Relaxed structures: Fm-3m Mg2Ge(111) on Pmn21 AgCu2PS4(110)

7 cells of Mg2Ge(111) on 2 of AgCu2PS4(110), with [2-31] along [1-11]; the film is strained by +3.6% and −4.4% in the plane and +0.6% along its normal. The learned potential PET-MAD placed the film on the substrate, for up to three pairs of terminations. DFT then relaxed up to 6 Å on each side of the interface, with the rest of the substrate held and the rest of the film rigid, and the same atoms of each slab alone.

The interface (16 Ag, 32 Cu, 49 Ge, 98 Mg, 16 P and 64 S atoms), relaxed in r2SCAN+rVV10:
275
Lattice="6.148 9.8216 0 -6.148 9.8216 0 0 0 57.6" pbc="T T F"
S -3.5 6.418 6.932
S 2.648 6.418 6.932
Ag 0.354 7.017 7.495
S -0.959 9.098 7.456
S 5.189 9.098 7.456
Ag 0.354 16.838 7.495
Cu -3.032 8.344 7.95
Cu 3.116 8.344 7.95
S -3.801 13.17 8.13
S 2.347 13.17 8.13
P -3.048 5.215 8.536
P 3.1 5.215 8.536
S -0.962 5.13 8.591
S -0.962 14.951 8.591
Cu 0.279 3.312 8.889
Cu 0.279 13.134 8.889
S -4.207 9.883 8.976
S 1.941 9.883 8.976
P -0.115 9.668 9.23
P 6.033 9.668 9.23
S -0.939 1.685 9.691
S -0.939 11.506 9.691
Cu -3.228 11.748 9.813
Cu 2.92 11.748 9.813
S 2.335 5.95 10.346
S 2.335 15.771 10.346
Cu 0.048 6.166 10.36
Cu 0.048 15.988 10.36
S -0.546 8.347 10.785
Ag -3.074 8.387 10.802
Ag 3.074 8.387 10.802
S -0.546 18.168 10.785
Ag 0.032 2.696 11.822
Ag 0.032 12.517 11.822
S -3.638 12.458 11.896
S 2.51 12.458 11.896
S -0.786 5.067 12.224
Cu -3.043 14.611 12.182
Cu 3.105 14.611 12.182
S -0.786 14.888 12.224
Cu 0.031 9.174 12.821
Cu 0.031 18.995 12.821
S -3.86 9.268 13.085
S 2.288 9.268 13.085
P -3.098 11.162 13.421
P 3.05 11.162 13.421
S -1.04 11.03 13.581
S 5.108 11.03 13.581
S 2.034 5.891 13.858
S 2.034 15.713 13.858
P -0.024 5.759 14.018
P -0.024 15.581 14.018
S -0.786 7.653 14.354
S -0.786 17.475 14.354
Cu -3.043 7.747 14.618
Cu 3.105 7.747 14.618
S -3.86 11.855 15.215
S 2.288 11.855 15.215
Cu 0.031 2.31 15.257
Cu 0.031 12.132 15.257
S -0.563 4.487 15.563
Ag -3.062 14.244 15.641
Ag 3.087 14.244 15.641
S -0.563 14.309 15.563
Ag 0.012 8.529 16.618
Ag 0.013 18.351 16.618
S -3.637 8.465 16.696
S 2.511 8.465 16.696
Cu -3.043 10.642 17.002
Cu 3.105 10.642 17.002
S -0.786 10.919 17.043
S 5.362 10.919 17.043
Cu 0.031 5.205 17.641
Cu 0.031 15.026 17.641
S 2.288 5.298 17.905
S 2.288 15.12 17.905
P -3.098 7.192 18.241
P 3.05 7.192 18.241
S -1.04 7.061 18.401
S -1.04 16.882 18.401
S -4.114 11.743 18.678
S 2.034 11.743 18.678
P -0.024 1.79 18.838
P -0.024 11.611 18.838
S -0.786 3.684 19.174
S -0.786 13.505 19.174
Cu -3.043 13.599 19.437
Cu 3.105 13.599 19.437
S -3.86 7.885 20.035
S 2.288 7.885 20.035
Cu 0.051 8.182 20.037
Cu 0.055 18.054 20.004
Ag 3.137 10.233 20.37
S -0.594 10.319 20.355
S 5.606 10.365 20.421
Ag -3.088 10.28 20.496
Ag -0.047 4.417 21.547
S 2.496 4.504 21.5
S 2.525 14.287 21.55
Ag 0.006 14.386 21.458
S -0.776 6.923 21.747
S -0.775 16.833 21.727
Cu -3.044 6.684 21.825
Cu 3.106 6.718 21.833
Cu -0.066 11.03 22.427
Cu -0.13 1.273 22.585
S 2.201 11.091 22.562
S -4.008 11.162 22.7
P -3.147 13.033 23.042
P 2.958 12.956 23.105
S -1.087 12.872 23.239
S -1.121 3.092 23.468
Cu 3.192 9.392 23.526
S -4.077 7.631 23.621
P -0.096 7.589 23.576
Cu -2.889 9.491 23.573
P -0.047 17.345 23.595
S 2.02 7.535 23.665
S -0.729 9.528 24.021
S 5.326 9.426 24.113
S -0.567 15.752 24.704
S 2.172 3.938 24.798
S 2.008 13.423 24.846
S -0.785 6.316 25.004
Cu -0.081 4.081 25.342
Cu -0.357 12.967 25.422
Ag -3.449 6.012 25.477
Ag 3.211 6.277 25.622
Mg 4.822 9.46 26.773
Mg -4.004 12.242 26.825
Mg 0.875 6.71 26.937
Mg 0.423 10.685 26.864
Mg 3.761 13.515 26.908
Mg -3.081 8.154 27.113
Mg -0.415 15.236 27.169
Ge -1.304 12.738 27.62
Ge 0.266 4.242 27.792
Ge -4.869 9.97 27.79
Ge 3 11.193 27.816
Ge 3.856 7.221 27.918
Ge -0.563 8.566 28.038
Ge 2.152 15.557 27.984
Mg 2.939 4.805 28.638
Mg 1.28 13.09 28.736
Mg -0.564 1.879 28.761
Mg -2.268 10.455 28.792
Mg 0.389 17.514 28.816
Mg -1.447 6.151 28.866
Mg 2.035 8.955 28.86
Mg 0.363 4.285 30.591
Mg 3.866 7.118 30.626
Mg -4.844 9.98 30.59
Mg 3.041 11.302 30.591
Mg -1.302 12.786 30.556
Mg -0.509 8.549 30.687
Mg 2.143 15.558 30.668
Ge -0.504 1.968 31.546
Ge -2.251 10.445 31.546
Ge 1.266 13.195 31.524
Ge -3.151 14.572 31.462
Ge 0.371 17.427 31.543
Ge -1.365 6.172 31.585
Ge 2.141 8.988 31.6
Mg -2.268 3.836 32.476
Mg 1.246 6.643 32.476
Mg -3.146 8.046 32.476
Mg 4.759 9.449 32.476
Mg 0.367 10.852 32.476
Mg -4.024 12.255 32.476
Mg -0.511 15.061 32.476
Mg -0.487 1.989 34.301
Mg -1.366 6.198 34.301
Mg 2.147 9.004 34.301
Mg -2.244 10.407 34.301
Mg 1.269 13.213 34.301
Mg -3.122 14.616 34.301
Mg 0.391 17.423 34.301
Ge -2.256 3.848 35.231
Ge 1.257 6.654 35.231
Ge -3.134 8.057 35.231
Ge 4.77 9.46 35.231
Ge 0.379 10.864 35.231
Ge -4.012 12.267 35.231
Ge -0.499 15.073 35.231
Mg 0.367 4.304 36.158
Mg 3.88 7.11 36.158
Mg -0.511 8.514 36.158
Mg -4.903 9.917 36.158
Mg 3.002 11.32 36.158
Mg -1.389 12.723 36.158
Mg 2.124 15.529 36.158
Mg -2.244 3.859 37.984
Mg 1.269 6.666 37.984
Mg -3.122 8.069 37.984
Mg 4.782 9.472 37.984
Mg 0.391 10.875 37.984
Mg -4.001 12.278 37.984
Mg -0.487 15.084 37.984
Ge 0.379 4.316 38.913
Ge 3.892 7.122 38.913
Ge -0.499 8.525 38.913
Ge -4.891 9.928 38.913
Ge 3.014 11.331 38.913
Ge -1.378 12.734 38.913
Ge 2.136 15.54 38.913
Mg -0.511 1.966 39.841
Mg -1.389 6.175 39.841
Mg 2.124 8.981 39.841
Mg -2.268 10.384 39.841
Mg 1.246 13.19 39.841
Mg -3.146 14.593 39.841
Mg 0.367 17.4 39.841
Mg 0.391 4.327 41.667
Mg 3.904 7.133 41.667
Mg -0.487 8.536 41.667
Mg -4.879 9.94 41.667
Mg 3.026 11.343 41.667
Mg -1.366 12.746 41.667
Mg 2.147 15.552 41.667
Ge -0.499 1.977 42.596
Ge -1.378 6.187 42.596
Ge 2.136 8.993 42.596
Ge -2.256 10.396 42.596
Ge 1.257 13.202 42.596
Ge -3.134 14.605 42.596
Ge 0.379 17.411 42.596
Mg -2.268 3.836 43.524
Mg 1.246 6.643 43.524
Mg -3.146 8.046 43.524
Mg 4.759 9.449 43.524
Mg 0.367 10.852 43.524
Mg -4.024 12.255 43.524
Mg -0.511 15.061 43.524
Mg -0.487 1.989 45.349
Mg -1.366 6.198 45.349
Mg 2.147 9.004 45.349
Mg -2.244 10.407 45.349
Mg 1.269 13.213 45.349
Mg -3.122 14.616 45.349
Mg 0.391 17.423 45.349
Ge -2.258 3.846 46.261
Ge 1.255 6.653 46.261
Ge -3.136 8.056 46.261
Ge 4.768 9.459 46.261
Ge 0.377 10.862 46.261
Ge -4.015 12.265 46.261
Ge -0.502 15.071 46.261
Mg 0.363 4.304 47.215
Mg 3.877 7.11 47.215
Mg -0.515 8.513 47.215
Mg -4.906 9.916 47.215
Mg 2.998 11.319 47.215
Mg -1.393 12.722 47.215
Mg 2.12 15.528 47.215
Mg -2.232 3.863 49.002
Mg 1.281 6.67 49.002
Mg -3.11 8.073 49.002
Mg 4.794 9.476 49.002
Mg 0.403 10.879 49.002
Mg -3.989 12.282 49.002
Mg -0.475 15.088 49.002
Ge 0.411 4.332 50.016
Ge 3.924 7.138 50.016
Ge -0.468 8.541 50.016
Ge -4.859 9.944 50.016
Ge 3.046 11.347 50.016
Ge -1.346 12.75 50.016
Ge 2.167 15.556 50.016
Mg -0.481 1.983 50.733
Mg -1.36 6.192 50.733
Mg 2.154 8.998 50.733
Mg -2.238 10.402 50.733
Mg 1.275 13.208 50.733
Mg -3.116 14.611 50.733
Mg 0.397 17.417 50.733

The strained slab of Fm-3m Mg2Ge(111) alone (49 Ge and 98 Mg atoms), relaxed in r2SCAN+rVV10:
147
Lattice="6.148 9.8216 0 -6.148 9.8216 0 0 0 38.4" pbc="T T F"
Mg -2.301 3.839 7.38
Mg 1.214 6.646 7.379
Mg -3.179 8.05 7.38
Mg 4.726 9.453 7.381
Mg 0.335 10.856 7.379
Mg -4.056 12.258 7.38
Mg -0.544 15.064 7.379
Ge 0.322 4.296 8.101
Ge 3.836 7.103 8.101
Ge -0.555 8.506 8.101
Ge -4.947 9.909 8.101
Ge 2.957 11.312 8.101
Ge -1.434 12.715 8.101
Ge 2.079 15.522 8.101
Mg -0.549 1.959 9.115
Mg 2.965 4.765 9.115
Mg -1.427 6.168 9.114
Mg 2.085 8.974 9.115
Mg -2.305 10.378 9.114
Mg 1.206 13.184 9.115
Mg 0.329 17.393 9.115
Mg 0.37 4.326 10.899
Mg 3.883 7.133 10.899
Mg -0.509 8.535 10.899
Mg -4.9 9.938 10.898
Mg 3.005 11.341 10.899
Mg -1.388 12.744 10.9
Mg 2.127 15.551 10.899
Ge -0.521 1.978 11.854
Ge 2.992 4.784 11.854
Ge -1.4 6.187 11.854
Ge 2.114 8.993 11.854
Ge -2.278 10.396 11.854
Ge 1.235 13.203 11.854
Ge 0.357 17.412 11.854
Mg -2.294 3.836 12.764
Mg 1.219 6.643 12.764
Mg -3.172 8.046 12.764
Mg 4.732 9.449 12.764
Mg 0.341 10.852 12.764
Mg -4.05 12.255 12.764
Mg -0.537 15.061 12.764
Mg -0.514 1.989 14.589
Mg 3 4.795 14.589
Mg -1.392 6.198 14.589
Mg 2.121 9.004 14.589
Mg -2.27 10.407 14.589
Mg 1.243 13.213 14.589
Mg 0.365 17.422 14.589
Ge -2.282 3.848 15.519
Ge 1.231 6.654 15.519
Ge -3.16 8.057 15.519
Ge 4.744 9.46 15.519
Ge 0.353 10.863 15.519
Ge -4.039 12.266 15.519
Ge -0.526 15.073 15.519
Mg 0.341 4.304 16.447
Mg 3.854 7.11 16.447
Mg -0.537 8.513 16.447
Mg -4.929 9.916 16.447
Mg 2.976 11.319 16.447
Mg -1.415 12.723 16.447
Mg 2.098 15.529 16.447
Mg -2.27 3.859 18.272
Mg 1.243 6.665 18.272
Mg -3.149 8.069 18.272
Mg 4.756 9.472 18.272
Mg 0.365 10.875 18.272
Mg -4.027 12.278 18.272
Mg -0.514 15.084 18.272
Ge 0.353 4.316 19.201
Ge 3.866 7.122 19.201
Ge -0.525 8.525 19.201
Ge -4.917 9.928 19.201
Ge 2.988 11.331 19.201
Ge -1.404 12.734 19.201
Ge 2.109 15.54 19.201
Mg -0.537 1.966 20.129
Mg 2.976 4.772 20.129
Mg -1.415 6.175 20.129
Mg 2.098 8.981 20.129
Mg -2.294 10.384 20.129
Mg 1.219 13.19 20.129
Mg 0.341 17.399 20.129
Mg 0.365 4.327 21.955
Mg 3.878 7.133 21.955
Mg -0.514 8.536 21.955
Mg -4.905 9.939 21.955
Mg 3 11.342 21.955
Mg -1.392 12.745 21.955
Mg 2.121 15.552 21.955
Ge -0.525 1.977 22.884
Ge 2.988 4.783 22.884
Ge -1.404 6.186 22.884
Ge 2.109 8.993 22.884
Ge -2.282 10.396 22.884
Ge 1.231 13.202 22.884
Ge 0.353 17.411 22.884
Mg -2.294 3.836 23.812
Mg 1.219 6.643 23.812
Mg -3.172 8.046 23.812
Mg 4.732 9.449 23.812
Mg 0.341 10.852 23.812
Mg -4.05 12.255 23.812
Mg -0.537 15.061 23.812
Mg -0.514 1.989 25.638
Mg 3 4.795 25.638
Mg -1.392 6.198 25.638
Mg 2.121 9.004 25.638
Mg -2.27 10.407 25.638
Mg 1.243 13.213 25.638
Mg 0.365 17.422 25.638
Ge -2.284 3.846 26.549
Ge 1.229 6.652 26.549
Ge -3.163 8.056 26.549
Ge 4.742 9.459 26.549
Ge 0.35 10.862 26.549
Ge -4.041 12.265 26.549
Ge -0.528 15.071 26.549
Mg 0.337 4.303 27.503
Mg 3.851 7.11 27.503
Mg -0.541 8.513 27.503
Mg -4.932 9.916 27.503
Mg 2.972 11.319 27.503
Mg -1.419 12.722 27.503
Mg 2.094 15.528 27.503
Mg -2.258 3.863 29.29
Mg 1.255 6.669 29.29
Mg -3.136 8.073 29.29
Mg 4.768 9.476 29.29
Mg 0.377 10.879 29.29
Mg -4.015 12.282 29.29
Mg -0.502 15.088 29.29
Ge 0.385 4.332 30.304
Ge 3.898 7.138 30.304
Ge -0.494 8.541 30.304
Ge -4.885 9.944 30.304
Ge 3.019 11.347 30.304
Ge -1.372 12.75 30.304
Ge 2.141 15.556 30.304
Mg -0.507 1.983 31.021
Mg -1.386 6.192 31.021
Mg 2.127 8.998 31.021
Mg -2.264 10.401 31.021
Mg 1.249 13.208 31.021
Mg -3.142 14.611 31.021
Mg 0.371 17.417 31.021
